Relaxed structures from a DFT study of interstitial O in a stack of amorphous HfO2 between TiN(001) electrodes with 5.2 more O per nm²

They can include metastable forms and reference structures, such as a clean host or a free molecule. Learned potentials proposed many of the starting structures, and made any amorphous part.

A periodic cell (Hf53N65O119Ti65), relaxed in r2SCAN:
302
Lattice="10.79 0 0 0 10.79 0 0.7237 -0.3621 28.615" pbc="T T T"
Ti 10.076 3.137 0.047
N 2.091 10.217 0.026
Ti 4.33 10.674 0.023
N 3.884 1.916 0.128
N 9.667 5.216 0.089
N 2.992 6.076 0.113
N 7.197 6.887 0.125
Ti 2.478 8.163 0.058
N 8.847 9.379 0.116
N 6.336 0.262 0.203
N 10.46 1.098 0.229
N 7.977 2.73 0.226
N 1.351 3.548 0.197
N 5.534 4.407 0.179
N 0.508 7.715 0.166
N 4.754 8.579 0.169
Ti 6.38 0.279 2.234
N 8.413 0.663 2.222
Ti 10.447 1.043 2.24
N 1.771 1.493 2.185
Ti 3.894 1.919 2.226
N 5.931 2.325 2.218
Ti 7.968 2.727 2.235
N 10.068 3.157 2.203
N 3.441 3.988 2.176
Ti 5.528 4.385 2.228
N 7.596 4.817 2.198
Ti 9.657 5.248 2.249
N 0.939 5.646 2.194
Ti 3.006 6.061 2.223
N 5.104 6.485 2.188
Ti 7.206 6.896 2.237
N 9.241 7.309 2.195
Ti 0.478 7.752 2.222
N 2.592 8.153 2.165
Ti 4.71 8.568 2.205
N 6.775 8.975 2.195
Ti 8.858 9.39 2.219
N 0.1 9.802 2.246
Ti 2.12 10.226 2.21
N 4.257 10.632 2.173
Ti 1.37 3.551 2.254
Ti 1.772 1.496 4.316
N 3.852 1.914 4.336
Ti 10.07 3.151 4.322
N 1.361 3.574 4.35
Ti 3.442 3.98 4.309
N 5.513 4.396 4.334
Ti 7.592 4.81 4.342
N 9.661 5.237 4.335
Ti 0.938 5.648 4.323
N 3.019 6.062 4.312
Ti 5.096 6.48 4.337
N 7.174 6.897 4.318
N 0.525 7.731 4.338
Ti 2.608 8.152 4.321
N 4.679 8.562 4.313
Ti 6.751 8.981 4.345
N 8.828 9.392 4.343
N 2.185 10.222 4.318
Ti 4.258 10.639 4.295
N 6.341 0.257 4.356
Ti 8.415 0.673 4.372
N 10.485 1.086 4.358
Ti 5.933 2.319 4.361
N 7.999 2.74 4.356
Ti 9.246 7.319 4.363
Ti 10.893 9.815 4.381
Ti 1.368 3.56 6.441
Ti 5.518 4.35 6.43
Ti 9.677 5.212 6.441
Ti 2.999 6.026 6.406
N 5.097 6.471 6.441
Ti 7.191 6.9 6.409
Ti 0.522 7.743 6.446
Ti 4.679 8.601 6.409
Ti 2.215 10.261 6.439
N 4.265 10.639 6.441
Ti 6.315 0.268 6.479
N 8.412 0.676 6.508
Ti 10.497 1.116 6.467
N 1.777 1.512 6.479
Ti 3.845 1.91 6.469
N 5.928 2.318 6.501
Ti 8.015 2.725 6.471
N 10.081 3.162 6.473
N 3.44 3.978 6.467
N 7.591 4.814 6.48
N 0.942 5.651 6.472
N 9.248 7.327 6.499
N 2.603 8.149 6.461
N 6.742 8.979 6.506
Ti 8.797 9.422 6.464
N 10.907 9.818 6.508
N 3.003 6.029 8.44
N 10.527 1.114 8.536
N 3.833 1.924 8.508
N 7.998 2.752 8.529
N 5.554 4.364 8.523
N 9.642 5.25 8.488
Ti 5.109 6.433 8.517
N 7.176 6.892 8.461
N 4.649 8.56 8.495
N 2.214 10.244 8.5
N 6.326 0.246 8.589
N 1.382 3.583 8.557
N 0.545 7.773 8.565
Ti 2.667 8.148 8.584
N 8.793 9.399 8.559
Ti 7.634 4.832 8.692
Ti 0.964 5.634 8.72
Ti 9.191 7.371 8.662
Ti 6.651 8.938 8.747
Ti 10.947 9.861 8.673
Ti 5.948 2.314 8.829
Ti 8.429 0.67 8.863
Ti 1.769 1.536 8.873
Ti 10.073 3.174 8.919
Ti 3.422 3.981 8.856
Ti 4.233 -0.082 9.013
O 5.022 6.153 10.349
O 0.699 5.804 10.49
O 2.696 7.971 10.478
O 0.275 9.829 10.534
O 8.658 0.83 10.587
O 5.728 2.442 10.614
O 10 3.467 10.623
O 3.693 3.851 10.642
O 7.629 4.925 10.591
O 9.297 7.392 10.578
O 6.323 8.501 10.598
O 4.165 0.225 10.712
O 1.865 1.5 10.712
Hf 0.718 7.883 11.204
Hf 5.75 4.444 11.286
Hf 9.638 5.29 11.594
Hf 4.365 7.599 11.628
Hf 3.764 2.002 11.95
Hf 7.814 8.358 11.913
Hf 0.968 0.229 12.154
O 7.355 10.296 12.387
Hf 8.559 1.197 12.56
O 7.412 2.795 12.615
O 10.87 6.689 12.637
O 1.595 9.118 12.622
O 5.468 6.067 12.722
O 9.694 8.907 12.7
O 8.289 6.501 12.837
O 2.982 6.808 12.905
O 10.574 1.725 12.962
O 2.408 3.439 13.016
O 4.891 3.609 13.002
O 4.488 9.037 12.974
O 9.963 10.276 13.076
O 2.579 0.833 13.179
O 10.032 4.431 13.307
O 4.997 1.12 13.571
O 6.876 8.235 13.734
Hf 3.39 5.086 13.862
Hf 6.09 10.102 14.035
Hf 0.659 3.31 14.096
Hf 9.75 7.305 14.214
Hf 2.811 8.626 14.261
Hf 6.342 2.707 14.362
O 7.528 0.976 14.484
Hf 6.574 6.288 14.475
O 7.321 4.453 14.722
O 1.691 4.982 14.977
O 0.795 7.785 14.951
Hf 3.33 0.953 15.198
O 4.837 5.31 15.252
O 4.392 9.853 15.277
O 1.867 10.133 15.252
O 9.234 8.815 15.45
O 1.732 2.135 15.573
O 8.501 6.419 15.586
O 3.202 7.192 15.647
O 10.092 0.65 15.836
O 4.784 2.395 15.847
O 10.172 3.288 15.802
O 6.844 9.894 16.024
O 6.173 7.329 16.241
Hf 8.695 4.463 16.35
Hf 10.975 9.548 16.25
O 7.405 2.667 16.412
Hf 8.209 0.69 16.53
Hf 1.4 6.484 16.536
Hf 11.175 1.978 17.119
O 10.485 5.509 17.136
Hf 4.554 6.408 17.14
Hf 7.896 8.196 17.073
O 3.555 0.428 17.205
Hf 5.104 9.829 17.319
O 0.606 8.035 17.512
Hf 5.68 2.742 17.662
O 9.033 9.865 17.704
O 0.795 0.048 17.818
O 5.789 4.748 17.828
O 6.445 0.771 17.896
O 2.724 5.801 17.908
O 4.104 8.247 17.916
O 9.372 1.646 18.133
O 8.431 4.291 18.319
O 8.185 6.667 18.324
O 6.562 8.895 18.523
O 1.731 2.212 18.621
Hf 2.64 0.409 19.033
Hf 9.969 5.86 19.065
O 4.525 2.063 19.21
O 10.693 3.925 19.427
O 4.923 6.406 19.412
Hf 10.095 10.486 19.399
O 4.564 10.271 19.458
O 6.833 2.822 19.625
Hf 6.879 5.453 19.595
Hf 8.894 2.835 19.847
O 9.659 8.411 19.857
Hf 6.29 0.656 19.98
Hf 2.902 6.101 20.027
O 0.901 6.54 19.998
O 1.308 9.896 19.966
O 2.937 4.101 20.151
Hf 5.237 8.344 20.195
O 8.32 0.633 20.321
O 10.593 1.502 20.481
Hf 1.276 2.951 20.614
O 8.68 5.049 20.616
O 7.128 7.27 20.585
O 3.044 8.012 20.789
O 2.668 1.335 20.859
Hf 4.456 3.025 21.011
Hf 0.762 8.318 21.079
O 5.67 4.62 21.334
O 6.412 9.737 21.261
Hf 8.468 8.487 21.572
O 10.17 9.9 21.583
O 5.53 1.428 21.739
O 8.904 2.868 21.958
O 0.584 4.302 22.035
O 2.982 5.903 22.146
O 9.848 7.146 22.113
O 5.206 7.405 22.14
Hf 9.58 0.955 22.354
O 3.868 9.989 22.418
O 3.023 2.988 22.558
Hf 9.428 4.991 22.642
Hf 2.721 0.815 22.868
O 8.138 10.305 22.947
O 0.702 1.406 22.999
O 1.393 8.356 23.021
Hf 5.805 -0.169 23.138
Hf 5.855 5.613 23.144
Hf 3.471 7.859 23.057
O 7.719 5.959 23.191
Hf 2.001 4.725 23.463
O 4.231 1.152 24.21
O 6.402 3.758 24.247
O 10.881 5.742 24.179
O 6.829 1.108 24.402
O 9.289 3.88 24.407
O 3.928 4.509 24.406
O 6.562 9.191 24.441
O 9.44 1.176 24.526
O 1.857 -0.044 24.573
O 2.405 6.611 24.616
O 4.958 6.798 24.571
O 9.651 8.84 24.612
O 4.014 9.075 24.687
Hf 11.217 7.717 24.755
O 1.208 3.353 24.85
Hf 4.859 2.827 25.106
Hf 8.29 10.171 25.107
Hf 11.392 1.455 25.214
Hf 7.912 2.622 25.229
Hf 10.489 4.61 25.941
Hf 5.575 8.269 25.941
Hf 3.665 5.781 26.063
Hf 2.948 9.932 26.104
O 1.222 8.833 26.366
O 6.227 2.52 26.565
O 10.167 6.665 26.567
O 10.248 -0.185 26.74
O 8.08 0.988 26.739
O 2.266 1.056 26.744
O 8.479 4.21 26.729
O 7.499 8.815 26.723
O 10.635 2.675 26.803
O 4.027 3.786 26.767
O 1.685 5.247 26.757
O 5.682 6.255 26.798
O 3.585 7.803 26.819
O 4.941 10.147 26.789
Ti 11.348 9.564 28.042
Ti 9.127 0.401 28.215
Ti 6.718 1.912 28.233
Ti 10.001 6.882 28.366
Ti 8.284 4.435 28.514
Ti 7.529 8.622 28.544
Ti 2.449 1.158 28.58
Ti 4.179 3.585 28.605
Ti 1.672 5.244 28.59
Ti 5.879 6.124 28.59

A periodic cell (Hf53N65O119Ti65), relaxed in r2SCAN:
302
Lattice="10.79 0 0 0 10.79 0 0.7237 -0.3621 28.615" pbc="T T T"
Ti 10.089 3.144 0.038
N 2.108 10.225 0.022
Ti 4.342 10.678 0.008
N 3.899 1.921 0.126
N 9.678 5.217 0.078
N 3.005 6.079 0.102
N 7.208 6.893 0.112
N 0.523 7.72 0.147
Ti 2.494 8.168 0.051
N 8.861 9.39 0.096
N 6.347 0.268 0.195
N 10.48 1.108 0.225
N 7.99 2.735 0.222
N 1.365 3.551 0.192
N 5.547 4.411 0.172
N 4.765 8.586 0.16
Ti 6.395 0.288 2.224
N 8.43 0.674 2.211
Ti 10.468 1.053 2.232
N 1.789 1.502 2.184
Ti 3.909 1.926 2.223
N 5.947 2.333 2.216
Ti 7.984 2.732 2.226
N 10.085 3.165 2.197
Ti 1.388 3.558 2.245
N 3.459 3.996 2.172
Ti 5.544 4.393 2.224
N 7.611 4.825 2.188
Ti 9.673 5.256 2.235
N 0.956 5.653 2.178
Ti 3.024 6.07 2.213
N 5.119 6.494 2.18
Ti 7.222 6.907 2.223
N 9.258 7.317 2.167
Ti 0.494 7.76 2.204
N 2.611 8.161 2.154
Ti 4.73 8.578 2.197
N 6.791 8.984 2.177
Ti 8.873 9.403 2.202
N 0.119 9.813 2.227
Ti 2.141 10.233 2.202
N 4.274 10.64 2.169
Ti 1.792 1.502 4.315
N 3.872 1.924 4.335
Ti 10.09 3.162 4.314
N 1.382 3.584 4.343
Ti 3.461 3.992 4.305
N 5.533 4.409 4.331
Ti 7.609 4.823 4.328
N 9.681 5.248 4.317
Ti 0.965 5.661 4.297
N 3.042 6.075 4.304
Ti 5.119 6.495 4.323
N 7.195 6.91 4.309
Ti 9.264 7.333 4.324
N 0.547 7.741 4.316
Ti 2.628 8.164 4.296
N 4.7 8.573 4.314
Ti 6.775 8.994 4.319
N 8.849 9.403 4.329
N 2.205 10.231 4.316
Ti 4.28 10.647 4.294
N 6.361 0.269 4.35
Ti 8.434 0.685 4.36
N 10.506 1.096 4.355
Ti 5.952 2.333 4.357
N 8.018 2.753 4.35
Ti 0.125 9.824 4.357
Ti 1.392 3.574 6.442
Ti 5.537 4.376 6.429
Ti 9.7 5.232 6.417
N 0.972 5.662 6.427
Ti 3.031 6.054 6.404
N 5.124 6.491 6.441
Ti 7.212 6.919 6.405
Ti 0.545 7.745 6.428
N 2.63 8.162 6.447
Ti 4.708 8.611 6.419
Ti 2.234 10.259 6.445
N 4.287 10.651 6.442
Ti 6.34 0.278 6.483
N 8.436 0.693 6.493
Ti 10.519 1.126 6.471
N 1.797 1.519 6.476
Ti 3.866 1.923 6.468
N 5.949 2.336 6.496
Ti 8.037 2.746 6.471
N 10.104 3.175 6.463
N 3.463 3.994 6.458
N 7.611 4.831 6.464
N 9.269 7.337 6.45
N 6.769 8.994 6.468
Ti 8.822 9.431 6.457
N 10.927 9.827 6.484
N 3.075 6.054 8.42
N 7.211 6.905 8.441
N 10.544 1.114 8.547
N 3.854 1.944 8.513
N 8.024 2.783 8.513
N 1.408 3.588 8.541
N 5.564 4.393 8.53
N 9.676 5.279 8.451
N 0.553 7.761 8.456
N 4.684 8.574 8.509
N 8.826 9.428 8.518
N 2.228 10.248 8.504
N 6.35 0.274 8.578
Ti 5.127 6.463 8.562
Ti 7.654 4.859 8.734
Ti 1.003 5.666 8.74
Ti 9.243 7.336 8.705
Ti 2.674 8.172 8.672
Ti 10.937 9.82 8.712
Ti 5.964 2.334 8.841
Ti 6.729 8.964 8.83
Ti 8.457 0.712 8.872
Ti 1.773 1.54 8.87
Ti 10.092 3.244 8.924
Ti 3.452 3.993 8.874
Ti 4.26 -0.069 9.02
O 1.121 5.896 10.42
O 5.13 6.244 10.4
O 9.316 7.429 10.505
O 2.66 8.021 10.489
O 11.051 9.627 10.513
O 8.577 0.942 10.588
O 5.749 2.454 10.62
O 9.965 3.627 10.591
O 7.602 4.903 10.589
O 6.555 8.607 10.569
O 4.155 0.237 10.716
O 1.857 1.497 10.704
O 3.704 3.892 10.668
Hf 5.747 4.428 11.335
Hf 0.523 7.591 11.451
Hf 4.212 7.519 11.72
Hf 1.094 -0.004 12.033
Hf 3.703 1.994 12.005
Hf 7.96 8.288 12.05
Hf 9.139 4.58 12.28
O 10.643 6.022 12.521
O 7.533 10.253 12.501
Hf 8.607 1.277 12.587
O 7.458 3.158 12.58
O 1.581 8.965 12.654
O 5.243 5.974 12.82
O 9.794 8.402 12.781
O 10.284 0.357 12.949
O 8.041 6.314 12.946
O 2.816 6.741 12.936
O 10.015 2.88 13.03
O 4.846 3.545 13.025
O 4.428 8.994 12.972
O 2.35 3.374 13.144
O 2.574 0.766 13.183
O 5.005 1.103 13.53
O 6.756 8.209 13.722
Hf 3.411 5.017 13.844
Hf 6.098 10.106 14.004
Hf 9.744 7.007 14.291
Hf 2.772 8.61 14.335
O 7.521 1.092 14.427
Hf 6.269 2.716 14.411
Hf 0.623 3.478 14.398
O 9.802 4.934 14.459
Hf 6.433 6.344 14.568
O 7.137 4.469 14.805
O 0.786 7.692 14.931
O 1.77 5.021 15.078
Hf 3.286 0.923 15.215
O 4.713 5.348 15.345
O 4.383 9.868 15.263
O 1.827 10.117 15.27
O 9.23 8.641 15.504
O 1.688 2.121 15.604
O 8.204 6.481 15.715
O 10.053 0.594 15.839
O 4.761 2.381 15.844
O 3.179 7.307 15.791
O 6.857 9.944 15.972
O 10.179 3.186 16.065
Hf 10.906 9.498 16.232
Hf 8.672 4.484 16.274
O 5.989 7.502 16.303
O 7.387 2.663 16.434
Hf 8.196 0.704 16.541
Hf 1.393 6.522 16.6
O 10.411 5.62 17.109
Hf 7.85 8.179 17.065
O 3.525 0.388 17.214
Hf 11.177 1.886 17.211
Hf 4.505 6.419 17.238
Hf 5.087 9.785 17.312
O 0.644 8.08 17.545
Hf 5.671 2.745 17.69
O 9.001 9.834 17.701
O 0.767 -0.026 17.847
O 5.774 4.755 17.843
O 6.395 0.753 17.885
O 2.692 5.781 17.969
O 4.07 8.262 18.089
O 9.347 1.568 18.183
O 8.445 4.314 18.316
O 8.128 6.694 18.38
O 6.539 8.95 18.567
O 1.753 2.167 18.658
Hf 2.629 0.347 19.066
Hf 9.923 5.853 19.051
O 4.517 2.069 19.223
O 10.692 3.903 19.409
Hf 10.06 10.445 19.405
O 4.895 6.374 19.458
O 4.537 10.285 19.493
O 6.84 2.797 19.593
Hf 6.872 5.448 19.6
Hf 8.887 2.832 19.837
O 9.638 8.375 19.87
Hf 6.28 0.625 19.972
O 0.864 6.512 20.023
O 1.284 9.878 20.009
Hf 2.863 6.082 20.07
O 2.913 4.082 20.19
Hf 5.201 8.338 20.184
O 8.301 0.599 20.352
O 10.576 1.479 20.485
Hf 1.253 2.929 20.617
O 8.666 5.037 20.63
O 7.093 7.258 20.614
O 2.994 7.992 20.836
O 2.659 1.321 20.876
Hf 4.436 2.999 21.03
Hf 0.729 8.294 21.099
O 5.66 4.585 21.345
O 6.382 9.716 21.28
Hf 8.433 8.473 21.579
O 10.14 9.876 21.595
O 5.529 1.408 21.744
O 8.886 2.857 21.953
O 0.572 4.282 22.046
O 9.817 7.137 22.147
O 2.976 5.878 22.178
O 5.176 7.39 22.151
Hf 9.552 0.94 22.34
O 3.839 9.977 22.421
O 3.023 2.957 22.601
Hf 9.411 4.987 22.638
Hf 2.695 0.8 22.875
O 0.678 1.388 23.007
O 1.368 8.345 23.041
O 8.118 10.294 22.955
Hf 5.775 -0.19 23.134
Hf 5.834 5.61 23.13
Hf 3.446 7.846 23.06
O 7.699 5.94 23.205
Hf 1.982 4.701 23.476
O 4.203 1.116 24.235
O 6.38 3.739 24.238
O 10.876 5.73 24.185
O 6.799 1.094 24.409
O 9.275 3.874 24.407
O 3.911 4.499 24.419
O 6.559 9.166 24.432
O 9.412 1.173 24.52
O 1.829 -0.064 24.583
O 2.393 6.609 24.633
O 4.947 6.784 24.581
O 9.646 8.844 24.637
O 4.023 9.072 24.681
Hf 11.205 7.706 24.76
O 1.187 3.336 24.862
Hf 4.839 2.807 25.093
Hf 8.27 10.165 25.092
Hf 11.362 1.431 25.208
Hf 7.889 2.616 25.206
Hf 10.48 4.598 25.934
Hf 5.578 8.259 25.933
Hf 3.667 5.779 26.058
Hf 2.957 9.935 26.089
O 1.228 8.836 26.374
O 6.216 2.511 26.559
O 10.168 6.658 26.566
O 10.273 -0.156 26.732
O 8.081 0.998 26.741
O 2.286 1.062 26.739
O 8.472 4.201 26.726
O 7.499 8.818 26.718
O 10.632 2.666 26.81
O 4.032 3.779 26.768
O 1.687 5.236 26.753
O 5.693 6.252 26.796
O 3.592 7.808 26.815
O 4.952 10.151 26.782
Ti 11.37 9.566 28.034
Ti 9.145 0.412 28.199
Ti 6.732 1.915 28.215
Ti 10.013 6.886 28.362
Ti 8.294 4.438 28.506
Ti 7.542 8.629 28.535
Ti 2.463 1.163 28.563
Ti 4.196 3.591 28.594
Ti 1.684 5.249 28.578
Ti 5.892 6.129 28.582

A periodic cell (Hf53N65O119Ti65), relaxed in HSE06:
302
Lattice="10.79 0 0 0 10.79 0 0.7237 -0.3621 28.615" pbc="T T T"
Ti 3.467 3.961 0.012
Ti 5.166 6.501 0.005
Ti 4.339 10.66 0.039
Ti 10.081 3.144 0.071
N 9.676 5.214 0.111
N 2.993 6.077 0.14
N 7.199 6.893 0.133
Ti 2.459 8.149 0.082
N 8.851 9.385 0.121
N 2.108 10.218 0.06
N 6.336 0.27 0.218
N 3.887 1.918 0.158
N 7.981 2.739 0.245
N 1.364 3.542 0.218
N 5.538 4.419 0.199
N 0.527 7.699 0.18
N 4.771 8.593 0.19
N 10.463 1.112 0.257
N 8.422 0.677 2.211
N 1.781 1.492 2.196
Ti 3.943 1.912 2.246
N 5.943 2.335 2.195
N 10.084 3.168 2.212
N 3.448 3.994 2.177
N 7.606 4.828 2.194
N 0.956 5.645 2.187
Ti 2.984 6.085 2.247
N 5.108 6.501 2.198
Ti 7.245 6.88 2.249
N 9.248 7.309 2.16
Ti 0.465 7.766 2.234
N 2.602 8.167 2.163
Ti 4.741 8.611 2.229
N 6.787 8.982 2.19
Ti 8.881 9.368 2.229
N 0.104 9.816 2.225
Ti 2.116 10.219 2.229
N 4.271 10.637 2.175
Ti 6.399 0.329 2.25
Ti 10.43 1.03 2.259
Ti 7.939 2.758 2.257
Ti 1.417 3.547 2.279
Ti 5.514 4.352 2.251
Ti 9.698 5.287 2.265
N 6.355 0.265 4.346
Ti 1.745 1.531 4.316
N 3.863 1.927 4.332
N 8.017 2.75 4.347
Ti 10.089 3.124 4.321
N 1.375 3.589 4.348
Ti 3.452 4.019 4.303
N 5.534 4.415 4.332
Ti 7.609 4.837 4.324
N 9.67 5.244 4.321
Ti 0.951 5.62 4.295
N 3.04 6.07 4.312
Ti 5.133 6.53 4.322
N 7.191 6.914 4.31
Ti 9.227 7.35 4.322
N 0.544 7.739 4.317
Ti 2.67 8.138 4.299
N 4.691 8.575 4.318
Ti 6.728 8.977 4.322
N 8.842 9.408 4.328
N 2.202 10.23 4.315
Ti 4.252 10.615 4.294
Ti 8.464 0.682 4.356
N 10.501 1.093 4.352
Ti 5.965 2.33 4.356
Ti 0.146 9.867 4.357
Ti 10.491 1.106 6.443
Ti 3.897 1.905 6.438
Ti 7.997 2.77 6.44
N 10.103 3.176 6.443
Ti 1.423 3.569 6.419
Ti 5.501 4.329 6.396
Ti 9.731 5.267 6.395
N 0.974 5.66 6.426
Ti 2.989 6.073 6.377
N 5.12 6.491 6.427
Ti 7.242 6.886 6.377
Ti 0.521 7.755 6.406
N 2.631 8.169 6.441
Ti 4.706 8.654 6.391
Ti 8.835 9.403 6.43
Ti 2.216 10.259 6.415
N 4.286 10.648 6.438
Ti 6.348 0.322 6.452
N 8.434 0.698 6.48
N 1.791 1.517 6.467
N 5.948 2.338 6.503
N 3.456 3.995 6.457
N 7.605 4.831 6.456
N 9.262 7.335 6.452
N 6.768 8.991 6.451
N 10.92 9.834 6.481
N 9.672 5.282 8.424
N 3.073 6.061 8.393
N 7.21 6.903 8.413
N 0.55 7.765 8.428
N 6.351 0.281 8.546
N 10.541 1.113 8.523
N 3.852 1.946 8.484
N 8.022 2.785 8.484
N 1.408 3.587 8.515
N 5.561 4.4 8.506
Ti 5.125 6.463 8.521
N 4.684 8.577 8.481
N 8.828 9.427 8.483
N 2.222 10.249 8.477
Ti 2.683 8.173 8.64
Ti 7.647 4.862 8.701
Ti 1.006 5.669 8.713
Ti 9.233 7.337 8.677
Ti 10.943 9.82 8.682
Ti 8.457 0.71 8.841
Ti 1.768 1.54 8.832
Ti 5.969 2.341 8.812
Ti 3.456 3.988 8.832
Ti 6.725 8.966 8.783
Ti 10.083 3.246 8.882
Ti 4.259 -0.057 8.979
O 1.108 5.899 10.379
O 5.117 6.261 10.362
O 2.661 8.017 10.447
O 8.56 0.926 10.544
O 9.948 3.611 10.537
O 7.59 4.898 10.548
O 9.313 7.437 10.467
O 6.593 8.626 10.51
O 0.267 9.624 10.474
O 5.762 2.467 10.573
O 3.704 3.89 10.618
O 4.166 0.242 10.659
O 1.866 1.486 10.658
Hf 5.73 4.444 11.28
Hf 0.507 7.594 11.413
Hf 4.193 7.511 11.7
Hf 1.109 -0.011 11.994
Hf 3.704 1.996 11.982
Hf 7.96 8.288 12.019
Hf 9.145 4.569 12.252
O 10.636 6.022 12.489
O 7.535 10.249 12.482
Hf 8.611 1.269 12.551
O 7.485 3.138 12.564
O 1.585 8.953 12.621
O 5.247 5.968 12.785
O 9.791 8.395 12.752
O 10.298 0.369 12.891
O 8.05 6.307 12.925
O 2.826 6.73 12.927
O 10.035 2.887 12.998
O 4.862 3.54 12.982
O 4.427 8.977 12.958
O 2.583 0.765 13.149
O 2.37 3.37 13.125
O 5.01 1.101 13.512
O 6.763 8.203 13.694
Hf 3.428 5.008 13.828
Hf 6.104 10.099 13.988
Hf 9.75 7 14.261
Hf 2.768 8.598 14.315
O 7.529 1.082 14.405
Hf 6.284 2.709 14.381
Hf 0.632 3.473 14.378
O 9.822 4.931 14.443
Hf 6.45 6.335 14.545
O 7.151 4.46 14.791
O 0.794 7.683 14.913
O 1.79 5.008 15.061
Hf 3.298 0.913 15.199
O 4.394 9.87 15.248
O 1.836 10.11 15.247
O 4.73 5.354 15.322
O 9.244 8.626 15.494
O 1.704 2.117 15.585
O 8.219 6.471 15.698
O 10.065 0.584 15.831
O 4.786 2.369 15.826
O 3.185 7.305 15.782
O 10.2 3.174 16.046
O 6.868 9.939 15.958
Hf 10.915 9.487 16.221
Hf 8.696 4.478 16.259
O 6.009 7.487 16.287
O 7.406 2.657 16.417
Hf 8.208 0.696 16.531
Hf 1.403 6.512 16.581
O 10.431 5.599 17.108
Hf 7.864 8.172 17.056
O 3.527 0.383 17.204
Hf 11.194 1.864 17.187
Hf 4.515 6.427 17.228
Hf 5.099 9.79 17.302
O 0.648 8.064 17.519
Hf 5.696 2.751 17.675
O 9.013 9.834 17.686
O 0.779 -0.042 17.836
O 5.781 4.761 17.843
O 6.404 0.752 17.867
O 2.701 5.802 17.968
O 4.093 8.262 18.08
O 9.373 1.562 18.18
O 8.466 4.307 18.307
O 8.15 6.688 18.378
O 6.548 8.946 18.549
O 1.735 2.146 18.674
Hf 9.939 5.823 19.048
Hf 2.63 0.339 19.062
O 4.536 2.082 19.212
O 10.7 3.903 19.442
Hf 10.066 10.459 19.405
O 4.898 6.378 19.459
O 4.551 10.287 19.48
O 6.86 2.787 19.567
Hf 6.883 5.46 19.594
Hf 8.9 2.829 19.84
O 9.634 8.417 19.877
Hf 6.287 0.637 19.954
O 0.863 6.53 20.025
O 1.275 9.882 20.012
Hf 2.864 6.093 20.076
O 2.907 4.09 20.176
Hf 5.212 8.34 20.181
O 8.309 0.608 20.35
O 10.579 1.483 20.508
Hf 1.267 2.922 20.646
O 8.661 5.032 20.627
O 7.09 7.268 20.605
O 3 8 20.847
O 2.679 1.304 20.88
Hf 4.422 3.001 21.019
Hf 0.718 8.301 21.113
O 6.394 9.727 21.269
O 5.652 4.575 21.355
Hf 8.431 8.493 21.566
O 10.139 9.888 21.614
O 5.545 1.424 21.721
O 8.897 2.861 21.96
O 0.562 4.29 22.061
O 9.807 7.152 22.138
O 2.967 5.887 22.189
O 5.178 7.385 22.166
Hf 9.561 0.945 22.36
O 3.874 9.981 22.471
O 2.963 2.971 22.559
Hf 9.404 4.978 22.648
Hf 2.705 0.801 22.893
O 0.682 1.379 23.034
O 8.107 10.299 22.973
Hf 5.813 -0.145 23.12
Hf 5.831 5.609 23.136
Hf 3.449 7.849 23.079
O 1.367 8.349 23.061
O 7.693 5.927 23.198
Hf 1.975 4.706 23.483
O 4.234 1.174 24.196
O 10.855 5.743 24.207
O 6.385 3.756 24.298
O 6.823 1.114 24.433
O 9.271 3.875 24.434
O 3.891 4.473 24.442
O 6.517 9.216 24.474
O 1.862 -0.022 24.626
O 9.422 1.166 24.553
O 4.947 6.77 24.607
O 2.381 6.594 24.651
O 9.634 8.845 24.672
O 3.962 9.036 24.741
Hf 11.197 7.714 24.781
O 1.174 3.35 24.881
Hf 4.856 2.818 25.139
Hf 8.255 10.171 25.12
Hf 11.368 1.449 25.237
Hf 7.901 2.622 25.255
Hf 10.481 4.604 25.959
Hf 5.55 8.262 25.957
Hf 3.655 5.773 26.08
Hf 2.933 9.922 26.151
O 1.197 8.847 26.413
O 6.224 2.501 26.611
O 10.174 6.655 26.614
O 10.254 -0.16 26.794
O 8.084 0.994 26.779
O 2.27 1.054 26.799
O 10.637 2.675 26.845
O 4.043 3.791 26.809
O 8.481 4.21 26.77
O 1.685 5.227 26.796
O 5.669 6.265 26.846
O 7.477 8.815 26.753
O 4.926 10.143 26.824
O 3.571 7.792 26.865
Ti 11.316 9.6 28.052
Ti 9.114 0.432 28.25
Ti 6.719 1.921 28.262
Ti 10.015 6.866 28.396
Ti 8.288 4.433 28.539
Ti 2.457 1.169 28.61
Ti 1.681 5.226 28.61
Ti 7.534 8.624 28.557
